Relaxed structures: C2/m Al2O3(100) on R-3m Cs2O(10-14)

4 cells of Al2O3(100) on 2 of Cs2O(10-14), with [02-1] along [20-2-1]; the film is strained by +3.7% and −1.3% in the plane and −1.3% along its normal. The learned potential PET-MAD placed the film on the substrate, for up to three pairs of terminations. DFT then relaxed up to 6 Å on each side of the interface, with the rest of the substrate held and the rest of the film rigid, and the same atoms of each slab alone.

The interface (64 Al, 28 Cs and 110 O atoms), relaxed in r2SCAN+rVV10:
202
Lattice="0 8.0178 0 -8.3093 0 0 0 0 56" pbc="T T F"
Cs -6.251 0.737 7.44
Cs -2.096 0.737 7.44
Cs -6.241 4.386 7.747
Cs -2.086 4.386 7.747
O -4.178 2.345 8.115
O -0.023 2.345 8.115
O -6.236 5.192 10.464
O -2.081 5.192 10.464
Cs -4.16 7.126 10.537
Cs -0.005 7.126 10.537
Cs -8.308 3.229 10.698
Cs -4.153 3.229 10.698
Cs -6.232 5.491 13.357
Cs -2.077 5.491 13.357
O -4.155 7.424 13.41
O 0 7.424 13.41
Cs -6.232 1.339 13.463
Cs -2.077 1.339 13.463
Cs -4.155 7.644 16.24
Cs 0 7.644 16.24
O -6.232 1.559 16.293
O -2.077 1.559 16.293
Cs -4.155 3.492 16.346
Cs 0 3.492 16.346
Cs -6.232 1.779 19.123
Cs -2.077 1.779 19.123
O -4.155 3.712 19.176
O 0 3.712 19.176
Cs -6.232 5.645 19.229
Cs -2.077 5.645 19.229
Cs -0.028 7.804 21.762
Cs -8.279 4.013 22.036
Cs -4.183 3.979 22.028
O -6.101 6.002 22.04
O -2.163 5.875 22.133
Cs -4.076 7.813 22.266
O -8.293 0.737 24.205
Cs -6.415 6.629 24.848
Cs -2.035 2.252 24.901
Cs -1.967 6.557 25.113
Cs -6.293 2.312 25.219
O -4.147 0.432 25.689
Al -4.155 0.447 27.456
O -6.188 0.308 27.741
O -2.133 0.618 27.761
O -3.989 2.415 27.753
O -0.132 2.611 27.813
O -1.932 4.347 27.789
O -6.389 4.58 27.811
O -8.19 6.321 27.786
O -4.332 6.517 27.778
Al -2.11 2.463 28.124
Al -0.007 4.469 28.125
Al -6.218 6.479 28.105
Al -7.278 1.44 28.619
Al -5.18 3.45 28.62
Al -3.138 5.468 28.618
Al -1.042 7.481 28.609
O -8.305 0.438 29.629
O -6.235 2.451 29.61
O -4.146 4.445 29.633
O -2.063 6.449 29.604
O -4.174 0.488 29.757
O -2.087 2.5 29.897
O -0.02 4.493 29.915
O -6.264 6.489 29.884
Al -3.148 1.426 30.786
Al -5.155 7.511 30.777
Al -1.034 3.46 30.901
Al -7.257 5.474 30.895
Al -0.073 0.503 31.499
Al -6.286 2.495 31.493
Al -4.224 4.516 31.5
Al -2.159 6.529 31.488
O -1.961 0.355 31.563
O -8.175 2.349 31.593
O -6.102 4.351 31.591
O -4.035 6.373 31.559
O -6.339 0.555 31.664
O -4.272 2.555 31.666
O -2.2 4.576 31.683
O -0.122 6.577 31.683
O -8.261 0.393 33.423
O -6.183 2.397 33.423
O -4.106 4.401 33.423
O -2.029 6.406 33.423
O -4.324 0.591 33.534
O -2.247 2.595 33.534
O -0.17 4.6 33.534
O -6.402 6.604 33.534
Al -6.216 0.445 33.591
Al -4.138 2.449 33.591
Al -2.061 4.454 33.591
Al -8.293 6.458 33.591
Al -1.094 1.491 34.302
Al -7.326 3.495 34.302
Al -5.248 5.5 34.302
Al -3.171 7.504 34.302
O -2.093 0.448 35.289
O -0.016 2.452 35.289
O -6.248 4.457 35.289
O -4.17 6.461 35.289
O -6.303 0.522 35.439
O -4.226 2.526 35.439
O -2.148 4.531 35.439
O -0.071 6.535 35.439
Al -5.226 1.485 36.426
Al -3.148 3.489 36.426
Al -1.071 5.494 36.426
Al -7.303 7.498 36.426
Al -2.18 0.527 37.138
Al -0.102 2.532 37.138
Al -6.335 4.536 37.138
Al -4.257 6.541 37.138
O -4.07 0.381 37.192
O -1.993 2.385 37.192
O -8.225 4.39 37.192
O -6.147 6.394 37.192
O -0.134 0.577 37.307
O -6.366 2.582 37.307
O -4.288 4.586 37.307
O -2.211 6.591 37.307
O -2.045 0.409 39.053
O -8.277 2.413 39.053
O -6.2 4.418 39.053
O -4.123 6.422 39.053
Al -0.001 0.461 39.221
O -6.419 0.607 39.164
Al -6.233 2.466 39.221
O -4.341 2.611 39.164
Al -4.155 4.47 39.221
O -2.264 4.616 39.164
Al -2.078 6.474 39.221
O -0.187 6.62 39.164
Al -3.188 1.507 39.932
Al -1.11 3.511 39.932
Al -7.342 5.516 39.932
Al -5.265 7.52 39.932
O -4.187 0.464 40.919
O -2.11 2.469 40.919
O -0.033 4.473 40.919
O -6.265 6.477 40.919
O -0.088 0.538 41.069
O -6.32 2.543 41.069
O -4.242 4.547 41.069
O -2.165 6.552 41.069
Al -7.32 1.501 42.056
Al -5.243 3.505 42.056
Al -3.165 5.51 42.056
Al -1.088 7.514 42.056
O -6.164 0.397 42.821
Al -4.274 0.543 42.768
O -4.087 2.401 42.821
Al -2.197 2.548 42.768
O -2.01 4.406 42.821
Al -0.119 4.552 42.768
O -8.242 6.41 42.821
Al -6.351 6.557 42.768
O -2.228 0.594 42.937
O -0.151 2.598 42.937
O -6.383 4.603 42.937
O -4.305 6.607 42.937
O -4.146 0.433 44.675
O -2.068 2.438 44.675
O -8.3 4.442 44.675
O -6.223 6.446 44.675
O -0.231 0.641 44.77
O -6.463 2.646 44.77
O -4.386 4.65 44.77
O -2.308 6.654 44.77
Al -2.113 0.488 44.873
Al -0.035 2.493 44.873
Al -6.268 4.497 44.873
Al -4.19 6.502 44.873
Al -5.305 1.535 45.501
Al -3.227 3.54 45.501
Al -1.15 5.544 45.501
Al -7.382 7.549 45.501
O -6.316 0.505 46.475
O -4.239 2.51 46.475
O -2.162 4.514 46.475
O -0.084 6.519 46.475
O -2.19 0.552 46.746
O -0.112 2.557 46.746
O -6.344 4.561 46.746
O -4.267 6.566 46.746
Al -1.141 1.544 47.764
Al -7.373 3.548 47.764
Al -5.296 5.553 47.764
Al -3.218 7.557 47.764
Al -6.33 0.532 48.288
Al -4.253 2.536 48.288
Al -2.175 4.541 48.288
Al -0.098 6.545 48.288
O -8.261 0.404 48.526
O -6.183 2.408 48.526
O -4.106 4.413 48.526
O -2.029 6.417 48.526
O -4.404 0.666 48.552
O -2.327 2.67 48.552
O -0.25 4.675 48.552
O -6.482 6.679 48.552

The strained slab of C2/m Al2O3(100) alone (64 Al and 96 O atoms), relaxed in r2SCAN+rVV10:
160
Lattice="0 8.0178 0 -8.3093 0 0 0 0 34.56" pbc="T T F"
O -6.091 0.326 6.912
O -2.228 0.588 6.935
O -4.013 2.33 6.911
O -0.151 2.593 6.935
O -1.936 4.335 6.912
O -6.383 4.597 6.935
O -8.168 6.339 6.912
O -4.306 6.601 6.935
Al -4.162 0.46 7.17
Al -2.085 2.465 7.17
Al -0.008 4.469 7.17
Al -6.24 6.473 7.17
Al -7.275 1.453 7.696
Al -5.197 3.457 7.696
Al -3.12 5.462 7.696
Al -1.043 7.466 7.696
O -8.303 0.439 8.713
O -6.226 2.444 8.713
O -4.149 4.448 8.713
O -2.071 6.452 8.713
O -4.175 0.483 8.983
O -2.097 2.488 8.983
O -0.02 4.492 8.983
O -6.252 6.497 8.983
Al -3.109 1.458 9.958
Al -1.032 3.463 9.958
Al -7.264 5.467 9.958
Al -5.186 7.472 9.958
Al -0.068 0.502 10.586
Al -6.3 2.507 10.586
Al -4.223 4.511 10.586
Al -2.146 6.516 10.586
O -1.951 0.348 10.683
O -8.183 2.352 10.683
O -6.105 4.357 10.683
O -4.028 6.361 10.683
O -6.349 0.558 10.777
O -4.272 2.562 10.777
O -2.195 4.567 10.777
O -0.117 6.571 10.777
O -8.261 0.393 12.522
O -6.184 2.397 12.522
O -4.106 4.402 12.522
O -2.029 6.406 12.522
O -4.325 0.591 12.633
O -2.248 2.595 12.633
O -0.17 4.6 12.633
O -6.402 6.604 12.633
Al -6.216 0.445 12.691
Al -4.139 2.45 12.691
Al -2.061 4.454 12.691
Al -8.293 6.458 12.691
Al -1.094 1.491 13.402
Al -7.326 3.495 13.402
Al -5.248 5.5 13.402
Al -3.171 7.504 13.402
O -2.094 0.448 14.389
O -0.016 2.453 14.389
O -6.248 4.457 14.389
O -4.171 6.461 14.389
O -6.303 0.522 14.539
O -4.226 2.527 14.539
O -2.148 4.531 14.539
O -0.071 6.535 14.539
Al -5.226 1.485 15.525
Al -3.149 3.489 15.525
Al -1.071 5.494 15.525
Al -7.303 7.498 15.525
Al -2.18 0.527 16.238
Al -0.103 2.532 16.238
Al -6.335 4.536 16.238
Al -4.258 6.541 16.238
O -4.071 0.381 16.291
O -1.993 2.385 16.291
O -8.225 4.39 16.291
O -6.148 6.394 16.291
O -0.134 0.578 16.407
O -6.366 2.582 16.407
O -4.289 4.587 16.407
O -2.212 6.591 16.407
O -2.046 0.409 18.152
O -8.278 2.413 18.152
O -6.2 4.418 18.152
O -4.123 6.422 18.152
Al -0.001 0.461 18.321
O -6.419 0.607 18.263
Al -6.233 2.466 18.321
O -4.342 2.612 18.263
Al -4.156 4.47 18.321
O -2.264 4.616 18.263
Al -2.078 6.475 18.321
O -0.187 6.621 18.263
Al -3.188 1.507 19.032
Al -1.111 3.511 19.032
Al -7.343 5.516 19.032
Al -5.265 7.52 19.032
O -4.188 0.464 20.019
O -2.11 2.469 20.019
O -0.033 4.473 20.019
O -6.265 6.478 20.019
O -0.088 0.538 20.169
O -6.32 2.543 20.169
O -4.243 4.547 20.169
O -2.165 6.552 20.169
Al -7.32 1.501 21.155
Al -5.243 3.506 21.155
Al -3.166 5.51 21.155
Al -1.088 7.515 21.155
O -6.165 0.397 21.921
Al -4.274 0.544 21.868
O -4.087 2.402 21.921
Al -2.197 2.548 21.868
O -2.01 4.406 21.921
Al -0.12 4.553 21.868
O -8.242 6.411 21.921
Al -6.352 6.557 21.868
O -2.228 0.594 22.037
O -0.151 2.598 22.037
O -6.383 4.603 22.037
O -4.306 6.607 22.037
O -4.146 0.433 23.774
O -2.069 2.438 23.774
O -8.301 4.442 23.774
O -6.223 6.447 23.774
O -0.232 0.641 23.869
O -6.463 2.646 23.869
O -4.386 4.65 23.869
O -2.309 6.655 23.869
Al -2.113 0.488 23.973
Al -0.036 2.493 23.973
Al -6.268 4.497 23.973
Al -4.191 6.502 23.973
Al -5.305 1.536 24.601
Al -3.228 3.54 24.601
Al -1.15 5.544 24.601
Al -7.382 7.549 24.601
O -6.316 0.506 25.574
O -4.239 2.51 25.574
O -2.162 4.515 25.574
O -0.084 6.519 25.574
O -2.19 0.553 25.846
O -0.113 2.557 25.846
O -6.345 4.562 25.846
O -4.267 6.566 25.846
Al -1.141 1.544 26.863
Al -7.373 3.548 26.863
Al -5.296 5.553 26.863
Al -3.219 7.557 26.863
Al -6.331 0.532 27.387
Al -4.253 2.537 27.387
Al -2.176 4.541 27.387
Al -0.099 6.545 27.387
O -8.261 0.404 27.626
O -6.184 2.409 27.626
O -4.106 4.413 27.626
O -2.029 6.417 27.626
O -4.405 0.666 27.652
O -2.328 2.67 27.652
O -0.25 4.675 27.652
O -6.482 6.679 27.652
